Relaxed point defects in ScCuGa3 (I4mm)

Each is one defect in a periodic cell, named by the atoms that it adds and removes. Nearby atoms may have rearranged, and its site needn't be the most stable one. Unless it was free, the lattice is the bulk crystal's, which may come from another functional.

One interstitial H atom (Cu2Ga6HSc2), relaxed in r2SCAN with the lattice free:
11
Lattice="3.9524 3.9142 -0.0483 3.9721 -3.9342 0.0637 5.9473 -5.8254 -5.3335" pbc="T T T"
Ga 7.991 -7.748 -4.314
Ga 7.942 -4.014 -4.324
Ga 5.979 -3.876 -2.669
Ga 9.937 -3.865 -2.739
Ga 7.958 -1.92 -2.693
Ga 3.994 -1.956 -2.556
Cu 1.974 -1.873 -1.274
Cu 6.013 -1.894 -1.254
H 5.986 -0.549 -0.262
Sc 4.04 0.039 -0.098
Sc 3.971 -3.894 -0.041
